Relaxed structures: amorphous SiO2/HfO2 with an oxide layer of 75% Ta and 25% Po

Each slab has the added oxide between SiO2 below and HfO2 above. Learned potentials melted, quenched and relaxed it. DFT then relaxed only its middle, for up to 12 steps.

A slab (Hf24O115Po2Si24Ta6), relaxed in r2SCAN:
171
Lattice="10.5 0 0 0 10.5 0 0 0 30" pbc="T T F"
O 0.666 5.363 5.3
O 9.705 2.914 5.382
O 4.953 0.424 5.74
O 2.442 7.147 5.669
O 10.183 0.298 5.809
O 7.594 1.298 5.82
O 0.193 8.203 5.906
O 2.316 9.972 5.906
Si 10.303 4.247 6.115
O 4.221 5.457 6.148
Si 0.956 6.766 6.123
Si 9.18 1.547 6.158
O 5.508 2.968 6.276
Si 6.073 1.426 6.422
O 6.653 5.391 6.413
O 4.506 8.368 6.368
Si 0.749 9.684 6.372
Si 3.874 9.891 6.443
O 9.153 5.271 6.574
Si 3.725 6.947 6.605
Si 5.353 4.503 6.793
O 0.578 3.699 7.436
Si 7.882 5.614 7.419
O 0.909 6.389 7.722
O 9.308 1.839 7.757
O 6.154 0.969 7.988
O 0.769 9.697 8.005
O 3.804 10.355 8.007
O 7.91 7.113 8.069
O 3.369 6.848 8.202
O 5.13 4.514 8.414
Si 10.492 2.656 8.532
O 7.689 4.542 8.64
O 1.204 1.643 8.91
Si 2.011 6.292 8.908
Si 4.909 0.551 8.957
Si 1.179 0.064 9.327
Si 6.287 4.709 9.463
O 4.363 1.878 9.711
O 9.868 3.563 9.665
O 2.062 4.89 9.755
Si 7.59 7.059 9.822
O 6.191 6.229 9.924
O 2.542 9.952 9.97
O 1.768 7.414 10.065
O 5.508 10.155 10.107
O 0.166 10.461 10.596
O 6.089 3.707 10.674
O 7.053 8.335 10.72
O 8.659 6.281 10.798
Si 2.641 8.554 10.812
Si 4.837 2.703 11.012
O 4.191 8.116 10.997
Si 5.584 8.957 11.149
Si 2.163 4.348 11.307
O 3.532 3.5 11.503
Po 9.362 3.825 11.541
O 8.398 1.963 11.556
O 0.889 3.398 11.835
O 9.804 8.449 11.835
Si 0.359 9.651 11.996
O 5.606 1.827 12.139
O 1.842 8.969 12.171
O 2.1 5.527 12.398
Si 7.166 1.924 12.639
O 5.571 9.453 12.676
Po 8.819 7.207 13.048
O 0.069 0.06 13.297
O 7.44 3.415 13.288
O 10.046 5.567 13.329
O 7.311 0.643 13.611
Si 6.188 10.032 14.063
Ta 1.388 5.065 14.188
O 7.259 5.859 14.429
O 3.234 4.936 14.626
O 9.878 8.286 14.641
Si 7.203 4.257 14.681
O 6.917 8.708 14.697
O 5.112 0.297 15.015
O 5.711 3.822 15.146
O 1.107 3.524 15.165
Ta 10.39 10.245 15.183
O 1.135 6.477 15.389
O 4.866 6.854 15.471
O 9.056 0.842 15.661
O 8.263 3.7 15.721
O 1.349 0.726 15.756
Ta 4.524 5.079 15.962
Ta 6.671 7.267 16.067
Si 4.801 1.094 16.443
O 3.795 2.424 16.382
O 8.547 6.847 16.47
Ta 10.322 7.289 16.529
Hf 1.733 2.36 16.862
O 10.492 9.145 16.93
Hf 8.612 2.318 17.088
O 6.307 1.204 17.169
O 6.204 5.568 17.181
O 6.511 8.579 17.302
O 3.899 0.125 17.38
O 3.407 5.193 17.48
O 10.383 3.071 17.558
O 0.2 6.146 17.95
O 8.682 0.712 18.357
O 1.439 0.97 18.515
O 8.178 3.56 18.635
Hf 6.88 10.166 18.582
O 2.011 3.489 18.808
O 4.917 3.411 18.947
Hf 6.6 4.669 19.128
O 1.475 8.889 19.081
O 8.524 8.903 19.122
Hf 3.128 10.105 19.109
Hf 9.862 4.7 19.188
O 4.911 9.088 19.187
Hf 10.253 10.182 19.204
Ta 3.418 4.69 19.342
O 8.108 5.911 19.573
O 5.121 5.93 19.76
O 6.243 0.77 20.09
O 2.729 6.268 20.122
O 3.323 1.121 20.398
Hf 1.454 2.222 20.468
O 10.319 6.334 20.52
Hf 5.122 2.229 20.648
Hf 1.361 7.593 20.633
Hf 8.589 7.578 20.6
Hf 4.881 7.722 20.586
O 0.048 0.898 20.671
O 0.04 3.69 20.751
O 3.284 3.655 21.037
O 6.502 3.724 20.987
O 6.718 8.372 21.038
O 10.207 8.856 21.024
O 3.168 8.794 21.054
O 1.471 2.406 22.706
O 4.974 2.404 22.701
O 8.473 2.408 22.701
O 1.48 7.657 22.688
O 4.974 7.655 22.699
O 8.473 7.657 22.692
O 1.479 4.931 22.89
O 4.977 4.931 22.891
O 8.477 4.935 22.889
O 1.478 10.186 22.885
O 4.979 10.182 22.898
O 8.475 10.185 22.892
Hf 3.228 3.816 23.185
Hf 6.727 3.817 23.18
Hf 10.226 3.819 23.186
Hf 3.226 9.068 23.177
Hf 6.727 9.069 23.182
Hf 10.227 9.072 23.171
Hf 1.476 1.151 24.286
Hf 4.978 1.154 24.287
Hf 8.477 1.156 24.285
Hf 1.48 6.408 24.274
Hf 4.978 6.402 24.282
Hf 8.478 6.407 24.277
O 10.228 7.703 24.642
O 3.223 0.006 24.705
O 6.729 0.006 24.713
O 10.229 0.008 24.702
O 3.226 2.448 24.661
O 6.725 2.449 24.656
O 10.22 2.452 24.663
O 3.229 5.258 24.706
O 6.728 5.256 24.705
O 10.229 5.263 24.704
O 3.221 7.7 24.652
O 6.73 7.697 24.654

A slab (Hf24O115Po2Si24Ta6), relaxed in r2SCAN:
171
Lattice="10.5 0 0 0 10.5 0 0 0 30" pbc="T T F"
O 6.724 8.22 5.249
O 9.567 7.525 5.27
O 1.742 6.793 5.726
O 4.538 7.1 5.77
Si 8.147 7.855 6.038
Si 0.199 6.823 6.249
Si 5.357 8.448 6.187
O 7.968 3.675 6.419
O 10.166 5.298 6.498
Si 3.17 6.574 6.498
O 4.016 9.436 6.529
O 6.979 1.038 6.711
O 5.403 3.307 6.699
O 3.407 5.007 6.75
O 8.493 9.266 6.82
O 7.877 6.436 6.883
Si 6.842 2.643 7.047
Si 8.683 5.002 7.104
O 6.141 8.973 7.544
Si 7.304 10.127 7.532
Si 4.506 4.257 7.666
O 0.11 7.643 7.651
O 3.148 7.397 7.903
Si 3.329 9.028 7.978
O 1.824 9.548 8.227
O 5.345 5.358 8.579
O 6.963 2.756 8.657
O 3.683 3.305 8.677
O 8.854 4.557 8.678
Si 0.592 8.653 8.814
O 7.638 0.006 9.059
O 9.391 1.949 9.304
O 4.172 9.455 9.294
O 10.077 9.801 9.298
Si 8.348 3.206 9.399
Si 9.026 0.41 9.772
Si 5.059 5.801 10.138
O 0.902 7.736 10.116
Si 3.338 3.303 10.285
O 4.579 7.315 10.461
Si 5.053 8.873 10.579
O 3.993 4.73 10.725
O 3.895 1.881 10.856
O 1.833 3.36 10.957
O 8.215 3.557 10.956
O 6.434 5.693 10.975
O 9.837 5.737 10.964
O 6.668 8.856 10.959
O 8.649 0.178 11.34
Si 10.439 7.199 11.303
O 9.136 8.113 11.423
O 4.574 9.885 11.74
Si 9.059 4.622 11.841
Si 8.028 9.212 11.828
Si 3.898 0.806 12.089
Si 1.332 3.672 12.493
O 10.233 3.861 12.607
Si 6.448 5.5 12.585
O 2.461 0.34 12.667
O 0.784 7.161 12.684
O 5.521 4.202 12.881
O 8.007 5.206 12.924
O 2.168 4.971 12.983
O 4.865 1.557 13.182
O 5.881 6.793 13.382
O 8.013 9.204 13.449
O 1.489 2.486 13.562
Si 1.881 6.428 13.635
Si 5.377 2.94 13.863
O 3.231 7.292 13.886
O 0.297 9.528 14.056
Ta 1.313 0.686 14.199
O 6.824 2.717 14.538
O 8.639 6.791 14.939
O 4.275 3.332 15
Ta 4.825 7.022 15.002
Ta 9.362 8.54 14.951
Po 7.31 0.776 15.144
O 1.194 6.176 15.08
O 10.328 1.173 15.44
O 2.601 0.718 15.461
O 5.849 5.497 15.585
O 5.579 0.49 16.024
O 8.268 9.467 16.101
O 3.6 6.041 16.207
O 5.616 8.194 16.188
Po 8.136 5.372 16.333
O 10.408 8.167 16.535
Ta 4.527 4.284 16.601
O 8.151 1.567 16.809
Si 9.788 1.421 16.943
Ta 1.442 5.743 16.923
Hf 3.855 0.552 16.991
O 3.012 9.112 17.006
O 2.475 4.11 17.076
O 10.083 5.455 17.061
O 6.306 3.856 17.255
O 10.278 2.832 17.502
O 4.186 2.509 17.646
O 7.696 6.8 17.702
O 10.203 0.281 18.063
O 1.859 7.031 18.219
Hf 6.262 8.28 18.2
Hf 9.795 8.739 18.312
O 4.901 9.918 18.627
O 2.7 0.539 18.726
O 4.491 4.845 18.744
O 4.458 7.481 18.678
Ta 2.953 8.803 18.804
O 7.9 9.379 18.84
O 1.121 4.81 18.957
Hf 2.822 3.468 19.127
O 8.105 4.33 19.088
Hf 6.11 3.44 19.197
O 1.07 9.061 19.28
Hf 10.006 3.461 19.351
O 6.587 1.577 19.587
O 9.744 7.138 19.713
O 1.32 2.433 19.933
O 6.478 7.177 20.029
Hf 0.994 0.465 20.201
O 9.374 1.837 20.209
O 4.333 2.579 20.187
Hf 8.032 0.338 20.329
Hf 4.671 0.635 20.33
Hf 8.1 5.987 20.282
Hf 4.544 6.214 20.319
Hf 1.141 6.299 20.323
O 2.845 7.395 20.538
O 6.25 4.747 20.805
O 2.855 4.837 20.781
O 9.809 9.892 20.831
O 2.904 10.067 20.843
O 9.901 4.888 20.886
O 6.258 9.979 20.934
O 1.07 0.7 22.474
O 4.582 0.702 22.471
O 8.075 0.707 22.471
O 1.079 5.95 22.466
O 4.574 5.952 22.468
O 8.074 5.955 22.465
O 1.076 3.421 22.662
O 4.575 3.423 22.658
O 8.075 3.428 22.666
O 1.073 8.673 22.663
O 4.575 8.674 22.667
O 8.074 8.678 22.662
Hf 2.825 4.539 22.949
Hf 6.324 4.541 22.948
Hf 9.826 4.539 22.949
Hf 2.824 9.787 22.954
Hf 6.325 9.793 22.956
Hf 9.824 9.793 22.955
Hf 1.074 1.954 24.056
Hf 4.576 1.955 24.053
Hf 8.075 1.955 24.057
Hf 1.073 7.2 24.052
Hf 4.574 7.202 24.055
Hf 8.073 7.205 24.05
O 2.827 0.658 24.423
O 6.329 0.66 24.431
O 9.822 0.659 24.432
O 2.825 5.906 24.424
O 6.324 5.909 24.423
O 9.827 5.909 24.42
O 2.826 3.1 24.479
O 6.322 3.103 24.477
O 9.826 3.102 24.48
O 2.821 8.349 24.482
O 9.823 8.35 24.479
O 6.325 8.351 24.48

A slab (Hf24O115Po2Si24Ta6), relaxed in r2SCAN:
171
Lattice="10.5 0 0 0 10.5 0 0 0 30" pbc="T T F"
O 8.241 4.316 5.239
O 5.349 4.508 5.372
O 0.232 5.026 5.359
O 10.277 2.437 5.761
O 2.716 5.594 5.772
O 0.695 7.567 5.829
Si 9.689 3.949 5.945
O 0.072 10.287 6.007
Si 6.854 4.629 6.054
O 8.18 1.117 6.201
Si 1.188 6.043 6.176
O 2.595 9.152 6.188
Si 3.985 4.705 6.298
O 5.634 1.477 6.421
O 3.477 3.138 6.536
Si 0.996 9.025 6.496
Si 9.772 1.103 6.559
O 6.851 6.189 6.564
O 5.046 8.304 7
Si 7.044 1.832 7.116
Si 4.295 1.884 7.233
O 6.988 3.467 7.205
Si 3.743 9.258 7.337
O 4.532 5.652 7.548
Si 5.669 6.847 7.503
O 3.729 0.395 7.551
O 9.613 4.097 7.572
O 0.929 5.877 7.787
O 0.747 9.041 8.106
O 9.845 1.242 8.211
O 7.288 1.22 8.612
O 4.702 2.615 8.618
Si 10.188 5.199 8.611
O 3.22 8.6 8.73
O 8.946 6.193 8.895
O 6.398 7.083 8.928
Si 1.667 8.665 9.368
Si 5.997 1.932 9.586
Si 9.889 1.671 9.804
Si 7.729 6.646 9.826
O 8.927 2.98 10.015
O 0.302 4.867 10.048
O 1.041 7.393 10.126
O 1.675 9.906 10.375
O 0.831 2.103 10.499
O 6.453 3.079 10.601
O 7.467 5.286 10.609
O 5.691 0.756 10.688
O 9.322 0.469 10.763
O 7.752 7.895 10.811
Po 5.646 8.581 10.848
Si 7.876 3.776 10.959
Si 0.757 6.083 11.045
O 5.152 6.746 11.505
O 2.205 5.664 11.586
O 3.935 9.463 11.694
Si 2.4 9.834 11.831
Si 1.187 2.067 12.115
O 10.087 6.164 12.195
Si 6.181 0.612 12.293
Si 9.143 0.645 12.388
O 2.214 0.84 12.448
O 8.434 3.953 12.461
O 6.4 9.513 12.485
O 7.638 1.263 12.582
O 1.7 8.666 12.684
O 1.861 3.388 12.787
O 10.272 1.726 12.86
Si 2.531 4.877 12.966
Si 5.17 6.119 13.016
O 4.167 4.826 13.075
O 9.356 9.802 13.238
O 5.067 1.217 13.3
Ta 8.651 5.64 13.432
O 6.721 5.77 13.398
O 4.472 7.303 13.907
O 1.878 5.828 14.102
O 8.671 7.426 14.177
Hf 2.056 7.814 14.401
Si 9.368 8.844 14.552
Ta 4.316 0.626 14.941
O 3.264 9.491 14.896
O 9.304 4.789 15.016
O 0.372 8.544 15.093
O 5.642 9.991 15.501
Hf 4.815 8.073 15.72
O 2.323 1.35 15.813
O 8.667 9.636 15.788
O 5.769 6.271 15.962
O 4.679 2.043 16.096
O 9.836 2.146 16.081
O 3.015 7.414 16.311
O 3.031 4.661 16.411
Po 0.665 0.788 16.843
Ta 9.462 3.885 16.751
O 7.694 4.346 17.108
Hf 3.17 2.901 17.153
Ta 6.968 6.104 17.363
O 8.409 7.239 17.366
O 0.357 4.886 17.549
O 6 8.261 17.45
Hf 2.275 6.036 17.631
Hf 7.855 9.299 17.558
O 7.092 0.564 17.982
O 1.295 2.316 17.952
O 0.889 7.594 18.094
O 4.154 2.268 18.799
O 9.408 3.162 18.76
O 9.526 9.76 18.794
O 2.597 4.267 18.909
O 3.617 6.876 18.947
O 6.259 6.109 19.067
O 4.623 9.87 19.238
Hf 5.854 1.242 19.314
O 1.687 10.182 19.307
Hf 5.471 7.94 19.416
Ta 0.54 8.652 19.527
Ta 0.543 3.993 19.558
O 6.649 3.053 19.699
O 7.221 8.806 19.71
O 1.114 5.808 20.069
Hf 3.401 3.047 20.548
O 1.467 2.754 20.6
Hf 3.228 9.893 20.636
Hf 8.327 2.755 20.651
Hf 8.486 9.992 20.736
Hf 2.876 6.41 20.766
O 7.061 0.909 20.888
O 1.915 8.256 20.87
O 9.743 4.276 21.003
O 4.194 1.194 21.123
O 9.599 1.175 21.085
O 9.802 8.419 21.05
O 4.118 4.794 21.16
O 4.402 8.117 21.16
O 3.176 2.935 22.804
O 8.425 2.929 22.805
O 3.175 6.43 22.804
O 8.424 6.433 22.804
O 3.174 9.929 22.803
O 8.424 9.931 22.805
O 0.455 2.93 23
O 5.703 2.93 23.002
O 0.453 6.426 23.001
O 5.703 6.432 22.999
O 0.451 9.929 23.001
O 5.704 9.931 23.001
Hf 4.592 1.18 23.285
Hf 9.84 1.18 23.287
Hf 4.59 4.681 23.287
Hf 9.84 4.678 23.287
Hf 4.59 8.181 23.286
Hf 9.839 8.177 23.286
Hf 1.928 2.929 24.39
Hf 7.177 2.93 24.391
Hf 1.927 6.427 24.39
Hf 7.176 6.43 24.389
Hf 1.926 9.928 24.388
Hf 7.178 9.93 24.392
O 0.782 1.18 24.813
O 3.224 1.181 24.756
O 6.032 1.18 24.816
O 8.474 1.183 24.762
O 0.78 4.678 24.817
O 3.223 4.683 24.763
O 6.03 4.682 24.814
O 8.471 4.681 24.759
O 0.783 8.178 24.811
O 3.224 8.18 24.761
O 6.033 8.182 24.813
O 8.475 8.18 24.763

A slab (Hf24O115Po2Si24Ta6), relaxed in r2SCAN:
171
Lattice="10.5 0 0 0 10.5 0 0 0 30" pbc="T T F"
O 6.974 1.133 5.339
O 4.211 0.313 5.52
O 9.504 0.503 5.529
O 8.792 3.213 5.529
O 1.548 0.157 5.563
Si 8.408 1.641 5.928
O 10.424 8.464 6.057
Si 5.689 0.572 6.19
Si 2.854 0.858 6.235
O 9.564 5.928 6.177
Si 0.152 10.073 6.223
O 3.076 2.492 6.31
Si 8.686 4.574 6.474
O 7.142 5.053 6.456
O 6.045 9.573 6.684
Si 9.586 7.378 6.954
O 4.683 4.481 7.073
O 8.088 7.968 7.053
O 5.433 1.809 7.226
Si 4.251 2.934 7.372
Si 5.97 5.375 7.519
O 8.391 1.663 7.563
O 5.741 6.997 7.599
Si 6.633 8.383 7.597
O 2.651 0.529 7.846
O 0.504 2.255 7.901
O 0.215 10.229 7.858
O 9.149 4.119 7.968
Si 9.465 2.589 8.364
Si 1.196 0.878 8.48
O 10.138 7.206 8.488
O 3.826 2.789 8.912
O 6.43 4.784 8.955
O 6.766 9.087 9.039
Si 5.372 3.552 9.712
O 9.159 2.315 9.887
O 6.433 2.362 9.983
Si 10.47 7.859 9.952
O 1.249 0.975 10.05
O 4.258 9.256 10.067
O 9.67 9.256 10.109
O 1.577 8.197 10.155
Si 5.804 8.765 10.332
Si 7.811 1.971 10.736
O 7.831 0.366 10.938
O 5.431 7.168 10.918
O 4.821 4.126 11.099
O 9.974 6.935 11.217
Si 9.127 10.032 11.418
Si 0.887 1.553 11.511
Po 3.145 8.334 11.5
O 6.373 9.071 11.837
O 0.337 3.018 11.86
O 10.189 0.576 12.054
O 8.083 2.682 12.128
O 2.217 1.323 12.305
Si 6.217 7.511 12.396
O 4.731 1.857 12.508
O 7.617 6.756 12.484
Si 4.746 3.496 12.621
Si 9.149 7.337 12.586
O 8.923 8.945 12.576
O 3.665 9.835 12.747
Si 3.514 0.95 13.126
O 3.28 3.942 13.188
Ta 9.578 2.868 13.371
O 6 4.037 13.476
O 5.191 7.438 13.629
O 9.169 4.612 13.757
O 9.921 7.004 13.947
O 3.148 6.144 14.442
O 0.355 1.891 14.464
O 8.162 2.276 14.644
Si 2.701 4.575 14.585
O 3.294 1.322 14.668
O 1.086 4.647 14.741
O 1.229 9.704 14.782
Ta 7.287 4.158 14.994
Si 4.254 7.165 14.984
O 5.893 1.184 15.095
O 7.152 6.023 15.071
O 9.364 10.452 15.166
Si 0.398 0.504 15.332
Ta 10.084 5.733 15.419
O 3.504 8.51 15.441
Ta 7.584 0.388 15.608
O 3.466 3.864 15.809
O 6.947 9.037 15.816
Ta 4.485 2.004 16.059
O 6 3.611 16.159
O 8.975 4.42 16.154
O 5.022 6.618 16.303
O 0.973 6.713 16.466
Po 1.798 8.67 16.576
O 8.859 6.946 16.685
Ta 7.023 7.296 16.65
O 0.977 0.691 16.858
O 4.259 0.548 17.176
O 7.882 1.011 17.208
Hf 4.763 4.846 17.742
O 4.518 2.906 17.838
O 6.763 5.604 17.904
O 2.824 4.973 18.509
O 2.629 7.824 18.532
O 7.07 7.962 18.471
O 10.104 5.095 18.787
O 9.877 2.357 18.877
O 10.121 7.588 18.929
O 9.816 10.303 18.863
Hf 0.945 1.088 18.965
O 6.623 2.387 19.029
Hf 8.46 6.321 19.043
O 6.459 10.396 19.041
Hf 4.866 1.182 19.079
O 2.795 1.876 19.125
Hf 1.277 6.218 19.126
Hf 8.193 0.987 19.316
O 4.928 4.691 19.783
O 1.4 9.978 20.176
O 4.374 10.101 20.243
Hf 2.964 3.556 20.251
Hf 6.486 8.846 20.328
Hf 10.008 3.688 20.371
O 8.159 4.83 20.374
Hf 3.054 8.672 20.388
Hf 10.027 8.956 20.365
Hf 6.515 3.674 20.481
O 1.337 4.783 20.589
O 8.223 9.995 20.748
O 1.088 2.292 20.816
O 1.307 7.446 20.845
O 8.194 7.474 20.759
O 4.807 7.611 20.82
O 8.304 2.319 20.919
O 4.723 2.378 20.857
O 2.984 3.448 22.498
O 6.495 3.446 22.501
O 9.992 3.448 22.501
O 2.987 8.695 22.493
O 6.496 8.696 22.495
O 9.99 8.696 22.494
O 2.986 0.919 22.693
O 6.492 0.918 22.69
O 9.988 0.92 22.695
O 2.99 6.168 22.693
O 6.488 6.166 22.689
O 9.987 6.167 22.694
Hf 1.238 2.035 22.984
Hf 4.739 2.033 22.977
Hf 8.24 2.037 22.982
Hf 1.238 7.282 22.975
Hf 4.74 7.283 22.978
Hf 8.239 7.284 22.976
Hf 2.987 4.696 24.085
Hf 6.488 4.699 24.084
Hf 9.988 4.697 24.087
Hf 2.987 9.944 24.08
Hf 6.491 9.947 24.08
Hf 9.988 9.944 24.081
O 4.735 3.401 24.449
O 1.241 8.647 24.45
O 4.74 8.651 24.448
O 1.237 0.59 24.51
O 4.739 0.592 24.502
O 8.238 0.594 24.509
O 1.24 3.4 24.461
O 8.243 3.402 24.459
O 1.237 5.844 24.508
O 4.74 5.844 24.511
O 8.235 5.845 24.508
O 8.242 8.65 24.451

A slab (Hf24O115Po2Si24Ta6), relaxed in r2SCAN:
171
Lattice="10.5 0 0 0 10.5 0 0 0 30" pbc="T T F"
O 3.003 5.303 5.333
O 2.218 7.992 5.367
O 0.328 6.162 5.566
O 0.389 10.054 5.604
O 3.007 0.001 5.896
O 3.948 2.685 5.887
Si 1.937 6.441 5.871
O 8.006 0.011 6.024
O 5.602 4.932 6.113
O 9.13 8.247 6.093
Si 1.809 9.397 6.129
Si 4.059 4.326 6.179
O 8.254 5.712 6.331
Si 9.542 6.713 6.444
Si 9.46 9.825 6.387
Si 3.913 1.186 6.606
O 5.473 0.71 6.762
Si 6.841 5.403 7.111
Si 6.946 0.243 7.268
O 2.064 6.485 7.497
O 3.537 4.511 7.66
O 1.465 8.93 7.692
O 6.519 6.773 7.934
O 9.767 10.467 7.877
O 10.076 6.903 7.971
O 3.166 1.264 8.051
O 6.835 9.361 8.138
O 7.665 1.368 8.219
O 7.048 4.171 8.166
Si 1.074 7.456 8.332
Si 9.141 1.09 8.893
Si 6.793 7.977 8.993
O 10.055 2.446 9.129
O 3.506 9.176 9.15
Si 3.481 4.662 9.233
Si 3.276 0.291 9.393
O 2.124 3.833 9.628
O 3.617 6.28 9.611
O 4.802 3.839 9.736
Si 6.421 4.09 9.721
O 1.069 7.335 9.923
O 8.105 7.861 9.928
Si 0.584 3.377 10.033
Si 3.941 7.863 10.04
O 5.549 8.011 10.045
O 1.847 0.56 10.081
O 9.05 0.371 10.326
O 10.409 4.83 10.265
O 6.511 5.57 10.405
O 4.426 0.745 10.473
O 7.123 3.104 10.85
Si 0.489 6.185 10.95
O 0.714 2.527 11.408
Si 8.406 7.706 11.52
O 3.267 8.065 11.516
Si 1.477 1.108 11.559
O 9.708 6.77 11.728
Si 9.401 0.015 11.855
O 1.792 5.864 11.862
Si 6.102 5.962 11.931
Si 4.363 1.157 12.061
O 8.758 9.098 12.209
O 0.504 10.476 12.171
O 4.533 6.055 12.299
O 7.1 7.17 12.336
O 2.796 1.334 12.438
O 5.133 2.539 12.359
Si 6.626 3.144 12.464
Si 3.058 6.735 12.453
O 8.789 1.106 12.823
O 6.6 4.728 12.835
O 4.984 0.086 13.092
O 7.347 2.668 13.83
O 2.622 6.949 13.985
O 10.102 6.222 14.627
Ta 8.498 1.286 14.716
O 7.048 0.112 14.947
O 1.736 4.362 14.897
O 2.975 10.267 14.937
O 10.056 0.09 14.984
O 5.306 8.498 15.031
Ta 4.993 10.344 15.004
O 9.827 2.903 15.195
Po 7.982 5.424 15.152
Ta 1.285 6.246 15.236
O 6.134 4.447 15.648
Ta 1.249 9.893 15.582
O 4.935 1.683 15.86
O 7.471 7.209 15.915
O 1.201 8.088 16.014
Po 0.815 3.349 16.443
O 7.799 2.035 16.494
Ta 6.171 2.87 16.609
Ta 5.979 8.02 16.819
O 8.485 4.868 16.966
O 1.073 5.408 17.022
O 1.278 0.316 17.107
O 5.037 9.829 17.051
O 4.881 6.691 17.309
O 5.855 3.521 18.348
O 6.971 8.705 18.404
O 10.273 3.865 18.636
O 2.98 4.044 18.747
O 2.891 9.299 18.832
O 9.99 9.258 18.839
O 6.496 0.983 18.869
O 9.904 1.22 18.904
O 3.008 1.316 18.894
O 10.071 6.482 18.939
Hf 4.568 0.004 18.981
Hf 8.494 5.248 18.955
O 6.632 6.06 19.027
O 2.948 6.529 18.971
Hf 4.644 5.307 19.067
Hf 1.312 5.279 19.211
Hf 8.29 10.407 19.227
Hf 1.204 10.469 19.188
O 8.158 3.68 20.171
Hf 6.407 2.51 20.317
Hf 10.016 2.61 20.328
Hf 6.597 7.696 20.327
O 4.931 8.992 20.28
Hf 3.021 2.701 20.362
Hf 3.017 7.949 20.365
Hf 10.025 7.901 20.391
O 4.802 3.822 20.573
O 1.254 3.806 20.653
O 1.245 9.044 20.677
O 8.19 9.031 20.662
O 8.219 1.238 20.831
O 1.228 1.281 20.794
O 4.743 1.25 20.788
O 1.255 6.542 20.849
O 4.77 6.524 20.77
O 8.341 6.486 20.803
O 3.008 2.407 22.489
O 6.505 2.408 22.486
O 10.006 2.409 22.486
O 3.008 7.655 22.473
O 6.512 7.659 22.472
O 10.015 7.655 22.47
O 3.011 5.126 22.672
O 6.51 5.129 22.665
O 10.01 5.128 22.67
O 3.01 10.38 22.677
O 6.508 10.382 22.68
O 10.011 10.382 22.674
Hf 1.26 0.996 22.968
Hf 4.759 0.997 22.973
Hf 8.26 0.997 22.97
Hf 1.261 6.243 22.953
Hf 4.76 6.245 22.951
Hf 8.26 6.246 22.951
Hf 3.01 3.661 24.071
Hf 6.509 3.664 24.066
Hf 10.008 3.662 24.068
Hf 3.009 8.904 24.061
Hf 6.51 8.906 24.062
Hf 10.012 8.905 24.058
O 1.255 2.362 24.443
O 4.761 2.365 24.446
O 8.257 2.367 24.442
O 1.26 7.607 24.428
O 4.763 7.612 24.424
O 8.262 7.613 24.424
O 1.26 4.805 24.486
O 4.761 4.81 24.487
O 8.257 4.811 24.485
O 1.26 10.049 24.49
O 4.756 10.053 24.495
O 8.263 10.053 24.491
